Relaxed point defects in Ge3Si13 (P1)

Each is one defect in a periodic cell, named by the atoms that it adds and removes. Nearby atoms may have rearranged, and its site needn't be the most stable one. Unless it was free, the lattice is the bulk crystal's, which may come from another functional.

One interstitial O atom (Ge12OSi52), relaxed in r2SCAN with the lattice free:
65
Lattice="-3.3555 1.1062 9.6213 -5.5578 10.2503 0.0043 -14.6061 -8.1016 19.2331" pbc="T T T"
Ge -5.556 10.235 0.023
Si -2.241 0.976 3.021
Ge -5.586 7.308 3.461
Si -7.855 7.549 4.226
Si -5.587 3.581 4.658
Si -4.465 5.646 4.784
Si -5.481 0.003 5.853
Si -4.384 2.054 6.008
Si -7.836 8.291 6.471
Si -4.509 -1.681 7.205
Si -7.826 4.562 7.666
Si -6.772 6.656 7.804
Si -4.484 2.708 8.276
Ge -10.083 4.777 8.441
Si -7.787 0.971 8.897
Si -6.688 3.02 9.052
Si -10.034 9.221 9.469
Ge -10.074 1.066 9.623
Ge -7.894 -2.923 10.062
Ge -6.73 -0.743 10.211
Si -10.072 5.523 10.721
Si -8.976 7.617 10.822
Si -6.704 3.686 11.303
Si -12.303 5.731 11.457
Si -10.081 1.839 11.908
Si -8.947 3.922 12.043
Si -6.742 0.004 12.502
Si -12.311 2.053 12.67
Ge -10.123 -1.872 13.106
Si -8.967 0.267 13.262
Si -12.295 6.556 13.677
Si -12.436 -1.766 13.792
Si -15.643 4.64 14.289
Si -14.528 6.727 14.417
Si -12.304 2.925 14.875
Si -11.175 4.984 15.025
Si -15.678 0.942 15.49
Si -14.549 3.039 15.646
Si -12.527 -1.261 16.064
O -11.597 0.059 16.143
Si -10.995 1.555 16.251
Ge -14.577 7.546 16.662
Si -14.658 -0.706 16.842
Si -12.335 -4.747 17.296
Si -11.292 -2.679 17.442
Si -14.583 3.772 17.885
Ge -14.58 -4.419 18.075
Si -17.909 1.9 18.475
Si -16.792 3.961 18.671
Si -14.549 0.032 19.08
Ge -17.959 -1.847 19.706
Ge -16.795 0.314 19.869
Si -14.584 -3.653 20.348
Si -13.497 -1.553 20.455
Si -16.785 4.737 20.919
Si -16.826 -3.475 21.058
Si -20.161 2.915 21.532
Si -19.019 4.992 21.671
Si -16.808 1.067 22.156
Si -19.042 1.323 22.865
Si -16.85 -2.74 23.275
Si -16.785 -6.353 24.491
Si -15.673 -4.283 24.642
Si -21.277 2.272 25.85
Ge -19.131 -1.702 26.289
